Relaxed point defects in In3AsO7 (C2221)

Each is one defect in a periodic cell, named by the atoms that it adds and removes. Nearby atoms may have rearranged, and its site needn't be the most stable one. Unless it was free, the lattice is the bulk crystal's, which may come from another functional.

One O vacancy (As8In24O55, charge +2), loosely relaxed in r2SCAN:
87
Lattice="-7.1255 0 7.0185 -7.1255 0 -7.0185 0 -9.9963 7.0185" pbc="T T T"
O -7.026 -1.461 -5.202
O -4.771 -1.345 -3.62
O -9.191 -1.067 -3.599
In -7.072 -0.095 -3.457
O -8.236 -3.622 -3.283
O -10.763 -0.426 -1.753
O -3.401 -0.418 -1.766
O -7.166 -5.649 -1.677
In -5.173 -2.414 -1.747
In -8.955 -2.346 -1.733
O -7.031 -1.365 -1.649
O -5.615 -4.069 -0.21
O -8.55 -3.997 -0.139
As -7.108 -4.949 0.044
In -14.14 -0.054 0.013
O -4.577 -1.473 0.127
O -12.038 -1.244 0.158
O -9.341 -1.219 0.15
O -1.995 -1.014 0.173
O -7.19 -6.595 0.556
O -10.719 -6.379 1.634
O -3.804 -6.371 1.623
O -7.026 -1.394 1.665
O -7.234 -8.835 1.831
In -5.437 -7.682 1.779
In -8.994 -7.629 1.776
O -7.016 -4.338 1.764
O -10.648 -3.689 1.752
O -3.445 -3.702 1.788
In -12.508 -2.687 1.792
In -5.343 -2.66 1.753
In -8.788 -2.612 1.781
In -1.667 -2.553 1.813
O -8.593 -6.058 3.296
O -1.498 -6.098 3.32
O -4.673 -1.387 3.309
O -9.239 -1.088 3.288
O -5.932 -6.314 3.374
As -3.581 -9.979 3.493
In -10.762 -5.025 3.49
In -3.693 -5.025 3.495
As -0.011 -5.019 3.513
As -7.137 -4.933 3.529
O -5.028 -8.861 3.699
O -9.633 -8.542 3.674
O -12.777 -3.926 3.73
O -5.647 -3.862 3.714
O -8.269 -3.556 3.685
In -12.627 -7.475 5.131
O -7.268 -8.609 5.229
In -1.775 -7.361 5.17
In -8.913 -7.293 5.246
O -10.547 -3.586 5.221
In -5.206 -2.333 5.222
O -7.026 -1.278 5.209
In -5.491 -7.433 5.273
O -10.854 -6.286 5.293
O -3.635 -6.284 5.282
O -7.257 -5.451 5.271
O -3.506 -3.575 5.267
In -8.924 -2.246 5.274
O -5.072 -8.952 6.843
O -12.183 -8.713 6.849
O -5.749 -3.8 6.829
O -9.476 -8.697 6.854
O -2.447 -8.467 6.862
O -8.419 -3.663 6.9
As -10.739 -9.976 7.014
As -3.519 -9.979 7.009
In -7.248 -9.947 7.008
As -7.147 -4.976 7.022
In -10.449 -4.899 6.984
In -3.825 -4.941 6.983
O -5.881 -6.295 7.137
O -8.566 -6.161 7.196
O -7.27 -8.66 8.743
In -5.302 -7.713 8.703
In -9.133 -7.58 8.74
O -10.833 -9.513 8.753
O -3.566 -9.518 8.751
O -7.058 -4.52 8.78
O -5.931 -6.371 10.315
In -7.191 -9.988 10.465
As -3.576 -9.977 10.515
O -5.096 -8.916 10.594
O -9.539 -8.603 10.605
O -7.259 -8.638 12.25

One As vacancy (As7In24O56, charge -5), loosely relaxed in r2SCAN:
87
Lattice="-7.1255 0 7.0185 -7.1255 0 -7.0185 0 -9.9963 7.0185" pbc="T T T"
O -7.12 -1.409 -5.212
O -9.285 -1.233 -3.76
O -4.886 -1.218 -3.687
As -10.692 -0.057 -3.454
In -7.251 -0.025 -3.545
O -6.999 -5.526 -1.757
In -9.036 -2.277 -1.758
In -5.249 -2.263 -1.764
O -7.109 -1.264 -1.831
O -10.657 -0.565 -1.808
O -3.575 -0.489 -1.762
O -8.669 -4.055 -0.245
O -6.116 -3.514 -0.203
As -7.121 -4.991 -0.004
In -10.683 -4.926 -0.045
In -13.752 -0.006 0.001
As -3.595 -0.003 -0.001
O -12.227 -1.458 0.109
O -9.02 -1.43 0.114
O -8.165 -6.459 0.18
O -4.889 -1.265 0.16
O -2.285 -1.246 0.188
O -5.583 -5.931 0.253
O -10.703 -6.405 1.605
In -9.011 -7.718 1.717
O -3.582 -3.706 1.723
In -12.537 -2.634 1.744
In -5.465 -2.616 1.71
In -1.678 -2.645 1.741
O -7.131 -8.728 1.79
In -5.183 -7.745 1.779
O -7.226 -4.458 1.758
O -10.676 -3.709 1.804
In -8.823 -2.623 1.755
O -3.558 -6.397 1.919
O -7.117 -1.388 1.911
O -1.215 -6.265 3.33
O -12.811 -6.227 3.318
O -8.523 -6.231 3.288
O -5.85 -6.232 3.33
O -4.838 -1.319 3.255
O -9.371 -1.253 3.37
As -14.191 -4.999 3.509
In -10.762 -5 3.508
As -7.205 -4.998 3.508
In -3.828 -5.001 3.509
O -9.381 -8.741 3.644
O -12.803 -3.779 3.703
O -8.515 -3.756 3.724
O -5.843 -3.769 3.688
O -1.201 -3.719 3.687
O -4.833 -8.677 3.764
O -7.13 -8.598 5.084
O -3.551 -3.601 5.096
O -10.682 -6.289 5.213
In -5.173 -2.253 5.239
O -7.118 -1.274 5.218
In -12.545 -7.366 5.28
In -8.83 -7.368 5.258
In -5.465 -7.394 5.314
In -1.68 -7.344 5.272
O -3.591 -6.292 5.295
O -7.235 -5.535 5.259
In -9.003 -2.274 5.299
O -10.691 -3.592 5.411
O -2.356 -8.695 6.824
O -5.587 -4.067 6.76
O -8.17 -3.54 6.842
O -4.962 -8.796 6.862
O -9.024 -8.559 6.899
O -12.231 -8.547 6.912
In -7.491 -9.99 7.017
As -7.121 -5.007 7.021
In -10.678 -5.07 7.062
O -6.11 -6.484 7.214
O -8.665 -5.944 7.265
O -3.585 -9.508 8.778
O -10.659 -9.431 8.826
In -9.045 -7.72 8.775
In -5.256 -7.74 8.78
O -6.99 -4.476 8.773
O -7.121 -8.723 8.86
As -10.688 -9.939 10.472
In -7.245 -9.972 10.562
O -4.895 -8.78 10.708
O -9.284 -8.762 10.776
O -7.131 -8.595 12.247

One As vacancy (As7In24O56, charge -4, atomic moments summing to 0.9 μB), loosely relaxed in r2SCAN:
87
Lattice="-7.1255 0 7.0185 -7.1255 0 -7.0185 0 -9.9963 7.0185" pbc="T T T"
O -6.982 -1.456 -5.153
O -4.739 -1.364 -3.685
O -9.091 -0.989 -3.728
As -7.124 -5.001 -3.501
In -7.027 -0.054 -3.523
As -10.697 -0.042 -3.444
O -8.153 -3.53 -3.344
In -5.139 -2.36 -1.777
In -8.956 -2.168 -1.763
O -10.629 -0.552 -1.796
O -3.495 -0.477 -1.773
O -7.222 -5.496 -1.746
O -6.948 -1.268 -1.725
O -5.716 -3.814 -0.209
O -8.395 -3.741 -0.175
As -7.123 -5 0
In -3.689 -5.039 0.015
In -10.51 -4.939 -0.022
In -13.903 -0.15 0.016
As -3.577 -0.005 -0.008
O -12.214 -1.506 0.094
O -9.012 -1.24 0.133
O -5.884 -6.266 0.182
O -8.558 -6.18 0.215
O -4.527 -1.508 0.152
O -1.986 -0.987 0.154
In -5.294 -7.807 1.745
O -10.873 -6.384 1.716
O -3.429 -3.721 1.73
In -12.465 -2.753 1.709
In -5.365 -2.672 1.725
In -8.714 -2.532 1.749
O -7.272 -8.742 1.768
In -9.12 -7.676 1.761
O -3.736 -6.387 1.809
O -7.05 -4.477 1.751
O -10.52 -3.694 1.776
In -1.65 -2.526 1.757
O -6.951 -1.341 1.798
O -4.523 -1.541 3.249
O -5.973 -6.371 3.346
O -8.628 -6.088 3.29
O -1.519 -6.041 3.332
O -9.233 -1.128 3.342
In -10.679 -5.004 3.503
As -7.142 -4.999 3.507
In -3.678 -5.02 3.507
O -9.738 -8.493 3.676
O -12.684 -3.959 3.709
O -5.653 -3.899 3.7
O -8.284 -3.61 3.663
O -5.008 -8.847 3.772
O -7.274 -8.578 5.042
O -6.994 -1.295 5.121
O -10.851 -6.285 5.245
O -3.375 -3.627 5.183
In -5.085 -2.332 5.234
In -12.619 -7.505 5.259
In -5.533 -7.432 5.314
In -8.921 -7.289 5.271
In -1.778 -7.283 5.274
O -3.711 -6.295 5.285
O -7.268 -5.484 5.257
O -10.509 -3.605 5.312
In -8.88 -2.265 5.291
O -2.658 -8.48 6.833
O -5.508 -4.151 6.806
O -5.2 -9.025 6.868
O -12.295 -8.747 6.887
O -9.113 -8.514 6.898
O -8.025 -3.437 6.886
In -7.418 -9.846 6.991
As -7.118 -5.001 7.025
O -6.249 -6.582 7.185
O -8.743 -5.859 7.224
O -3.634 -9.521 8.77
O -10.74 -9.422 8.826
In -5.352 -7.77 8.787
In -9.135 -7.617 8.753
O -6.955 -4.552 8.787
O -7.268 -8.665 8.873
O -6.018 -6.444 10.403
As -10.689 -9.948 10.467
In -7.302 -9.913 10.56
O -5.148 -9.019 10.686
O -9.411 -8.636 10.744
O -7.305 -8.608 12.368

One In vacancy (As8In23O56, charge -3), loosely relaxed in r2SCAN:
87
Lattice="-7.1255 0 7.0185 -7.1255 0 -7.0185 0 -9.9963 7.0185" pbc="T T T"
O -7.125 -1.536 -5.046
O -9.349 -1.225 -3.676
O -4.861 -1.24 -3.685
In -7.24 -0.032 -3.565
O -7.124 -5.465 -1.76
In -8.998 -2.34 -1.758
In -5.256 -2.333 -1.778
O -7.129 -1.295 -1.773
O -10.625 -0.482 -1.756
O -3.601 -0.486 -1.751
O -8.486 -3.767 -0.161
O -5.824 -3.731 -0.177
In -10.569 -4.995 -0.002
As -7.115 -4.996 -0.012
As -10.631 0 -0.001
In -7.087 -0.002 -0.002
As -3.601 -0.002 -0.001
O -8.477 -6.225 0.149
O -5.011 -1.216 0.147
O -5.811 -6.242 0.167
O -11.824 -1.324 0.176
O -2.424 -1.333 0.197
O -9.242 -1.221 0.162
In -8.959 -7.7 1.701
In -5.293 -7.724 1.711
O -10.674 -6.416 1.743
O -3.585 -6.419 1.748
O -7.128 -4.508 1.746
In -12.548 -2.599 1.724
O -10.682 -3.715 1.755
O -3.571 -3.722 1.756
In -8.814 -2.639 1.781
In -5.432 -2.634 1.754
In -1.697 -2.627 1.76
O -7.123 -1.403 1.801
O -7.129 -8.611 1.946
O -12.883 -6.224 3.341
O -8.455 -6.24 3.331
O -5.771 -6.226 3.346
O -1.325 -6.238 3.323
O -4.828 -1.28 3.344
O -9.377 -1.252 3.352
As -3.566 -9.995 3.51
In -10.793 -4.999 3.508
As -7.141 -4.999 3.508
In -3.722 -5.001 3.509
As -0.006 -4.999 3.508
As -3.567 -0.003 3.507
O -9.374 -8.749 3.661
O -4.822 -8.713 3.676
O -12.88 -3.777 3.674
O -8.454 -3.757 3.685
O -5.772 -3.773 3.671
O -1.319 -3.755 3.695
O -7.13 -1.387 5.073
O -7.125 -8.597 5.217
In -8.815 -7.358 5.234
In -12.55 -7.399 5.294
In -5.434 -7.365 5.263
In -1.699 -7.374 5.257
O -10.683 -6.283 5.261
O -3.571 -6.278 5.263
O -7.13 -5.491 5.27
O -10.674 -3.582 5.274
O -3.585 -3.58 5.267
In -8.96 -2.297 5.315
In -5.295 -2.278 5.306
O -11.832 -8.681 6.839
O -2.425 -8.665 6.822
O -9.25 -8.769 6.856
O -5.012 -8.785 6.867
O -8.479 -3.775 6.866
O -5.813 -3.755 6.85
In -10.57 -5.003 7.019
As -7.115 -5.002 7.028
O -5.823 -6.265 7.194
O -8.483 -6.233 7.178
O -10.631 -9.515 8.773
O -3.609 -9.514 8.768
O -7.129 -8.704 8.787
In -8.997 -7.657 8.776
In -5.256 -7.665 8.793
O -7.128 -4.534 8.776
In -7.232 -9.968 10.58
O -9.346 -8.776 10.69
O -4.857 -8.754 10.703
O -7.126 -8.461 12.059

One In vacancy (As8In23O56, charge -2, atomic moments summing to 0.9 μB), loosely relaxed in r2SCAN:
87
Lattice="-7.1255 0 7.0185 -7.1255 0 -7.0185 0 -9.9963 7.0185" pbc="T T T"
O -7.126 -1.523 -5.069
O -9.337 -1.221 -3.672
O -4.871 -1.238 -3.685
In -7.239 -0.015 -3.542
As -3.568 0 -3.51
O -7.122 -5.469 -1.76
In -9.004 -2.344 -1.758
In -5.249 -2.333 -1.776
O -7.133 -1.296 -1.769
O -10.637 -0.487 -1.754
O -3.596 -0.489 -1.753
O -8.487 -3.766 -0.162
O -5.825 -3.732 -0.18
In -10.569 -4.997 -0.002
As -7.116 -4.997 -0.01
In -7.056 0 -0.002
As -3.597 -0.002 -0.001
O -8.477 -6.228 0.147
O -5.001 -1.211 0.148
O -5.812 -6.246 0.168
O -11.853 -1.308 0.187
O -2.42 -1.331 0.202
O -9.278 -1.228 0.166
In -8.955 -7.701 1.703
In -5.298 -7.718 1.724
O -10.669 -6.416 1.746
O -3.586 -6.421 1.748
O -7.129 -4.503 1.748
In -12.546 -2.621 1.738
In -5.431 -2.636 1.746
O -10.681 -3.716 1.755
O -3.572 -3.723 1.757
In -8.813 -2.648 1.781
In -1.704 -2.637 1.76
O -7.127 -1.401 1.782
O -7.129 -8.64 1.928
O -12.882 -6.227 3.345
O -8.45 -6.243 3.329
O -5.772 -6.226 3.346
O -1.314 -6.246 3.328
O -9.377 -1.255 3.346
O -4.825 -1.281 3.335
In -10.775 -5 3.508
As -7.14 -4.998 3.508
In -3.737 -4.999 3.507
As -0.002 -4.999 3.509
As -3.568 0 3.508
O -9.373 -8.747 3.668
O -4.821 -8.711 3.683
O -12.882 -3.774 3.673
O -8.451 -3.755 3.688
O -5.775 -3.77 3.67
O -1.312 -3.749 3.689
O -7.133 -1.356 5.092
O -7.125 -8.598 5.233
In -8.811 -7.352 5.237
In -12.547 -7.376 5.283
In -5.432 -7.361 5.268
In -1.704 -7.364 5.254
O -10.679 -6.283 5.262
O -3.571 -6.276 5.259
O -7.127 -5.495 5.268
O -10.671 -3.584 5.272
O -3.589 -3.578 5.266
In -8.96 -2.296 5.311
In -5.302 -2.28 5.294
O -11.85 -8.688 6.83
O -2.409 -8.676 6.815
O -9.27 -8.775 6.852
O -4.993 -8.782 6.866
O -8.477 -3.773 6.866
O -5.811 -3.75 6.852
As -10.637 -9.995 7.018
In -10.568 -5.001 7.019
As -7.115 -5.001 7.025
O -5.82 -6.263 7.195
O -8.482 -6.236 7.178
O -10.639 -9.51 8.771
O -3.6 -9.509 8.77
O -7.128 -8.703 8.783
In -9 -7.655 8.775
In -5.247 -7.664 8.791
O -7.126 -4.53 8.777
In -7.241 -9.986 10.556
O -9.335 -8.78 10.688
O -4.867 -8.754 10.703
O -7.125 -8.479 12.085

One interstitial O atom (As8In24O57, charge -2), loosely relaxed in r2SCAN:
89
Lattice="-7.1255 0 7.0185 -7.1255 0 -7.0185 0 -9.9963 7.0185" pbc="T T T"
O -6.997 -1.457 -5.202
O -9.216 -1.005 -3.696
In -7.199 -0.018 -3.474
O -7.959 -3.482 -3.355
O -7.273 -5.514 -1.737
In -8.936 -2.48 -1.735
In -5.201 -2.472 -1.748
O -7.012 -1.322 -1.747
O -10.677 -0.455 -1.735
O -3.463 -0.455 -1.735
O -10.436 -3.155 -0.433
O -5.512 -4.068 -0.218
O -7.934 -3.477 -0.114
As -7.083 -5.013 0.027
In -14.087 -0.107 0.029
In -7.1 -0.069 0.021
O -6.15 -6.524 0.17
O -8.679 -5.992 0.232
O -4.705 -1.406 0.161
O -11.987 -1.211 0.243
O -2.046 -1.033 0.202
O -9.18 -0.927 0.232
O -3.455 -3.695 1.599
In -9.095 -7.594 1.732
O -3.757 -6.415 1.688
In -8.858 -2.549 1.662
O -7.003 -1.476 1.743
O -7.288 -8.748 1.762
In -5.393 -7.722 1.786
O -10.879 -6.415 1.841
O -6.894 -4.592 1.777
In -12.449 -2.73 1.756
In -5.333 -2.742 1.786
In -1.693 -2.574 1.862
O -10.583 -3.714 1.975
O -8.571 -6.127 3.297
O -1.549 -6.002 3.312
O -4.858 -1.224 3.311
O -9.147 -1.007 3.346
O -5.922 -6.377 3.431
In -3.722 -5.122 3.403
O -11.759 -1.441 3.373
As -3.569 -9.988 3.536
As -10.711 -9.949 3.527
As -14.224 -5.011 3.518
As -7.15 -4.975 3.525
In -6.971 -0.104 3.524
In -10.589 -4.969 3.599
O -8.339 -3.623 3.606
O -5.133 -8.971 3.712
O -9.563 -8.56 3.68
O -2.576 -8.484 3.705
O -12.656 -4.049 3.758
O -5.745 -3.876 3.757
O -3.344 -3.261 4.098
O -7.299 -8.613 5.301
In -5.495 -7.459 5.287
In -12.695 -7.395 5.284
In -8.907 -7.288 5.282
In -1.783 -7.245 5.279
O -10.816 -6.277 5.278
O -3.721 -6.232 5.3
O -7.352 -5.468 5.279
O -10.484 -3.526 5.282
In -4.933 -2.484 5.298
In -8.837 -2.266 5.267
O -6.899 -1.388 5.291
O -5.721 -3.898 6.813
O -5.106 -8.939 6.859
O -12.189 -8.819 6.851
O -9.643 -8.497 6.875
O -2.547 -8.5 6.856
O -8.334 -3.624 6.936
As -3.557 -9.99 7.03
As -10.709 -9.928 7.035
As -7.143 -4.988 7.036
In -10.56 -4.946 6.969
O -5.965 -6.392 7.144
In -3.659 -5.08 7.155
O -8.586 -6.118 7.261
O -10.792 -9.456 8.805
O -3.656 -9.468 8.778
O -7.279 -8.754 8.804
In -5.393 -7.713 8.78
In -9.094 -7.6 8.818
O -6.929 -4.569 8.784
O -6.129 -6.504 10.392
O -5.027 -8.811 10.732
O -7.319 -8.674 12.286

One interstitial O atom (As8In24O57, charge -1, atomic moments summing to 0.9 μB), loosely relaxed in r2SCAN:
89
Lattice="-7.1255 0 7.0185 -7.1255 0 -7.0185 0 -9.9963 7.0185" pbc="T T T"
O -6.972 -1.427 -5.203
O -9.22 -1.055 -3.698
O -7.962 -3.462 -3.329
O -7.23 -5.496 -1.734
In -5.216 -2.468 -1.747
In -8.883 -2.379 -1.733
O -6.989 -1.272 -1.743
O -10.627 -0.485 -1.736
O -3.438 -0.434 -1.735
O -10.489 -3.312 -0.687
O -5.52 -4.04 -0.17
O -7.97 -3.464 -0.13
As -7.107 -5 0.029
In -14.102 -0.081 0.027
In -7.155 -0.02 0.022
O -6.164 -6.506 0.19
O -8.704 -5.988 0.208
O -4.643 -1.434 0.151
O -11.955 -1.264 0.21
O -9.204 -1.027 0.228
O -2.021 -1.011 0.207
O -3.744 -6.422 1.648
In -9.08 -7.581 1.736
O -3.432 -3.702 1.702
In -8.763 -2.571 1.733
O -6.969 -1.43 1.742
O -7.283 -8.731 1.753
In -5.378 -7.735 1.768
O -6.998 -4.546 1.783
O -10.551 -3.706 1.846
In -12.445 -2.717 1.78
In -5.318 -2.719 1.762
In -1.631 -2.586 1.827
O -10.868 -6.424 1.899
O -8.562 -6.136 3.319
O -1.571 -5.99 3.339
O -4.829 -1.268 3.338
O -9.13 -1.003 3.348
O -5.897 -6.357 3.397
In -3.757 -5.176 3.402
O -11.726 -1.457 3.386
As -10.704 -9.972 3.528
In -7.223 -9.98 3.535
As -3.566 -9.986 3.533
As -14.24 -5.003 3.521
As -7.148 -4.983 3.532
In -6.999 -0.062 3.533
In -10.562 -4.925 3.576
O -5.133 -8.972 3.702
O -9.527 -8.602 3.675
O -2.568 -8.485 3.689
O -12.644 -4.034 3.709
O -5.748 -3.864 3.734
O -8.366 -3.64 3.658
O -3.346 -3.336 4.238
O -7.302 -8.586 5.296
In -5.506 -7.467 5.286
In -12.691 -7.367 5.287
In -8.935 -7.293 5.283
In -1.788 -7.244 5.281
O -10.814 -6.255 5.281
O -3.741 -6.263 5.288
O -7.284 -5.488 5.283
O -10.509 -3.521 5.279
In -5.052 -2.445 5.278
In -8.883 -2.229 5.284
O -6.939 -1.356 5.287
O -12.168 -8.837 6.834
O -5.764 -3.85 6.836
O -5.124 -8.952 6.869
O -9.576 -8.569 6.884
O -2.569 -8.482 6.872
O -8.386 -3.652 6.909
As -10.699 -9.964 7.035
As -3.558 -9.985 7.035
As -7.145 -4.985 7.036
In -10.546 -4.914 6.986
O -5.898 -6.345 7.175
O -8.559 -6.144 7.243
In -3.736 -5.165 7.165
O -10.802 -9.485 8.796
O -3.672 -9.487 8.788
O -7.28 -8.734 8.81
In -5.379 -7.73 8.8
In -9.085 -7.587 8.819
O -7.013 -4.542 8.785
O -6.153 -6.501 10.38
O -5.023 -8.833 10.753
O -7.315 -8.648 12.297

One interstitial As atom (As9In24O56, charge +5), loosely relaxed in r2SCAN:
89
Lattice="-7.1255 0 7.0185 -7.1255 0 -7.0185 0 -9.9963 7.0185" pbc="T T T"
O -7.256 -1.448 -5.126
O -4.668 -1.174 -3.7
O -9.577 -1.319 -3.641
O -7.214 -1.3 -1.905
O -6.895 -5.437 -1.758
In -5.355 -2.372 -1.84
O -10.981 -0.541 -1.78
O -3.341 -0.542 -1.774
In -9.044 -2.435 -1.723
O -8.645 -3.954 -0.224
O -6.002 -3.567 -0.16
As -7.088 -4.986 -0.027
In -3.591 -4.979 0.028
As -3.472 -0.032 0.018
O -4.884 -1.185 0.08
In -0.221 -0.063 0.119
O -8.151 -6.396 0.158
O -5.591 -6.031 0.213
O -12.372 -0.914 0.232
O -2.248 -1.321 0.253
O -9.894 -1.485 0.363
O -7.414 -1.492 0.906
As -8.742 -0.405 1.34
In -5.512 -2.603 1.712
O -7.032 -8.707 1.793
In -8.856 -7.571 1.776
In -5.279 -7.459 1.792
O -10.501 -6.324 1.783
O -3.44 -6.345 1.787
O -7.208 -4.532 1.758
O -10.848 -3.715 1.764
O -3.685 -3.676 1.794
In -8.845 -3.139 1.791
In -1.764 -2.761 1.814
In -12.569 -2.488 1.76
O -8.909 -1.219 2.919
O -5.185 -1.112 3.241
O -12.835 -6.18 3.279
O -8.109 -6.449 3.395
O -5.565 -5.952 3.355
In -7.497 -9.99 3.464
O -1.188 -6.348 3.502
As -14.234 -4.999 3.518
In -10.867 -4.953 3.545
In -3.48 -4.978 3.544
As -3.687 -0.014 3.468
As -3.552 -9.832 3.619
O -4.707 -8.547 3.64
As -7.112 -4.986 3.56
O -12.986 -3.685 3.573
O -6.184 -3.464 3.635
O -9.42 -8.819 3.733
O -1.424 -3.862 3.749
O -8.706 -4.006 3.757
O -7.013 -8.518 5.095
In -8.771 -7.349 5.245
In -5.373 -7.178 5.216
O -10.59 -6.266 5.249
O -3.733 -3.539 5.243
In -12.501 -7.221 5.295
O -3.46 -6.253 5.323
O -6.971 -5.446 5.312
O -10.814 -3.57 5.312
In -9.023 -2.498 5.34
In -5.441 -2.359 5.275
O -7.297 -1.301 5.341
In -1.636 -7.359 5.376
In -6.589 -9.877 6.63
O -9.067 -9.329 6.829
O -4.787 -8.678 6.792
As -10.927 -9.971 6.896
O -2.146 -8.812 6.934
O -11.601 -8.394 6.908
O -8.618 -3.972 6.868
In -3.709 -4.936 7.004
O -5.96 -3.628 6.958
As -7.13 -5.029 7.069
O -8.215 -6.521 7.151
O -5.651 -6.14 7.253
O -10.323 -9.492 8.803
O -3.627 -9.486 8.766
O -7.444 -9.114 8.79
In -5.039 -7.566 8.759
O -7.364 -4.621 8.8
In -8.881 -7.477 8.89
O -4.954 -8.669 10.662
In -6.976 -9.835 10.831
O -9.199 -8.829 10.83
O -6.977 -8.556 12.516

One interstitial As atom (As9In24O56, charge +3), loosely relaxed in r2SCAN:
89
Lattice="-7.1255 0 7.0185 -7.1255 0 -7.0185 0 -9.9963 7.0185" pbc="T T T"
O -6.827 -1.639 -5.268
O -9.245 -1.138 -3.718
O -8.105 -3.519 -3.409
In -5.172 -2.406 -1.8
In -8.828 -2.348 -1.782
O -6.957 -1.234 -1.842
O -3.56 -0.549 -1.779
O -7.334 -5.438 -1.741
O -10.719 -0.55 -1.745
O -5.694 -3.868 -0.239
In -10.49 -4.921 -0.068
O -8.34 -3.637 -0.118
As -7.129 -4.99 0.003
In -3.705 -5.041 -0.003
As -3.618 -0.022 0.001
O -5.935 -6.356 0.099
O -9.099 -1.053 0.062
O -8.578 -6.129 0.216
O -4.751 -1.383 0.158
O -2.117 -1.144 0.205
O -11.705 -1.382 0.397
In -9.231 -7.563 1.744
In -5.427 -7.64 1.741
O -3.732 -6.441 1.741
O -10.912 -6.315 1.74
O -6.953 -4.526 1.741
O -10.477 -3.705 1.736
O -3.489 -3.744 1.747
In -12.511 -3.253 1.739
In -5.371 -2.724 1.742
In -1.662 -2.663 1.744
In -8.752 -2.483 1.738
O -6.975 -1.387 1.743
As -12.53 -0.502 1.746
O -7.415 -8.706 1.753
O -11.723 -1.371 3.11
O -8.59 -6.127 3.264
O -1.587 -5.982 3.31
O -4.75 -1.387 3.323
O -5.945 -6.361 3.384
O -9.119 -1.08 3.412
In -3.7 -5.052 3.482
As -7.131 -4.989 3.479
As -0.03 -5.038 3.535
In -10.482 -4.923 3.541
As -3.624 -0.021 3.485
In -7.581 -9.794 3.642
O -8.344 -3.639 3.599
O -4.822 -8.816 3.677
O -9.555 -8.662 3.744
O -12.68 -4.025 3.735
O -5.703 -3.867 3.719
O -7.229 -8.518 5.246
In -12.547 -7.428 5.238
In -1.726 -7.174 5.234
O -10.788 -6.259 5.213
O -7.339 -5.437 5.222
O -3.401 -3.555 5.188
In -5.43 -7.43 5.26
In -8.855 -7.174 5.272
O -3.66 -6.263 5.289
O -10.525 -3.559 5.314
In -8.829 -2.353 5.268
In -5.176 -2.403 5.276
O -6.965 -1.23 5.315
O -11.968 -8.827 6.836
O -2.413 -8.66 6.764
O -9.374 -8.541 6.812
O -5.556 -4.023 6.765
As -10.486 -9.874 6.925
In -0.448 -9.792 6.869
O -5.031 -8.89 6.852
O -8.102 -3.518 6.896
In -7.033 -9.995 7.012
As -7.154 -5.036 6.966
O -6.145 -6.497 7.088
O -8.7 -5.985 7.196
O -7.253 -8.71 8.748
O -10.527 -9.531 8.762
O -3.571 -9.478 8.762
In -5.421 -7.613 8.754
In -9.022 -7.504 8.759
O -6.994 -4.664 8.761
O -6.164 -6.505 10.425
In -7.045 -9.971 10.511
As -10.478 -9.881 10.602
O -5.051 -8.894 10.665
O -9.331 -8.571 10.711
O -7.217 -8.514 12.288

One interstitial As atom (As9In24O56, charge +4, atomic moments summing to 0.8 μB), loosely relaxed in r2SCAN:
89
Lattice="-7.1255 0 7.0185 -7.1255 0 -7.0185 0 -9.9963 7.0185" pbc="T T T"
O -6.78 -1.512 -5.28
O -9.218 -1.131 -3.703
O -8.081 -3.49 -3.437
In -8.791 -2.362 -1.782
In -5.156 -2.429 -1.785
O -6.924 -1.251 -1.833
O -10.746 -0.543 -1.761
O -3.596 -0.538 -1.764
O -7.371 -5.408 -1.744
O -5.674 -3.887 -0.239
In -10.498 -4.935 -0.057
O -8.318 -3.614 -0.088
As -7.132 -4.987 0.001
In -3.691 -5.037 -0.009
O -9.071 -0.988 0.048
In -6.955 -0.037 0.012
As -3.591 -0.01 0.014
O -5.959 -6.383 0.055
O -8.579 -6.121 0.219
O -4.748 -1.359 0.178
O -2.095 -1.132 0.183
O -11.647 -1.444 0.384
In -9.203 -7.575 1.747
In -5.481 -7.57 1.744
O -3.756 -6.434 1.74
O -10.9 -6.327 1.741
O -6.888 -4.58 1.742
O -10.477 -3.706 1.739
O -3.473 -3.74 1.745
In -12.516 -3.267 1.742
In -5.358 -2.743 1.74
In -1.67 -2.627 1.741
In -8.775 -2.458 1.742
O -6.971 -1.416 1.744
As -12.383 -0.531 1.733
O -7.356 -8.732 1.753
O -11.678 -1.426 3.113
O -8.591 -6.116 3.263
O -1.594 -5.961 3.307
O -4.75 -1.36 3.303
O -5.968 -6.384 3.431
O -9.094 -1.005 3.426
As -7.133 -4.981 3.483
In -3.686 -5.048 3.488
As -0.032 -5.026 3.534
In -10.489 -4.937 3.535
In -6.95 -0.024 3.475
As -3.587 -0.014 3.471
As -3.376 -9.893 3.628
O -5.013 -8.965 3.605
O -8.322 -3.612 3.571
In -7.507 -9.788 3.666
O -9.509 -8.666 3.744
O -2.432 -8.455 3.665
O -12.677 -4.026 3.738
O -5.684 -3.881 3.718
In -12.58 -7.433 5.228
In -1.74 -7.17 5.235
O -10.811 -6.269 5.212
O -7.372 -5.406 5.227
O -3.372 -3.557 5.196
O -7.264 -8.538 5.34
In -5.459 -7.434 5.273
In -8.868 -7.172 5.27
O -3.682 -6.272 5.292
O -10.496 -3.558 5.305
In -8.794 -2.359 5.265
In -5.16 -2.43 5.261
O -6.93 -1.25 5.311
In -0.39 -9.785 6.843
O -2.376 -8.659 6.766
O -9.582 -8.443 6.835
O -5.553 -4.024 6.766
As -10.499 -9.896 6.879
O -12.155 -8.986 6.914
O -4.998 -8.866 6.859
O -8.086 -3.495 6.919
As -7.157 -5.026 6.968
O -6.158 -6.49 7.089
O -8.706 -5.973 7.196
O -10.662 -9.627 8.759
O -3.53 -9.466 8.762
O -7.274 -8.722 8.754
In -5.43 -7.594 8.757
In -9.013 -7.464 8.761
O -6.984 -4.664 8.761
O -6.176 -6.498 10.427
O -5.007 -8.871 10.665
O -7.257 -8.535 12.192
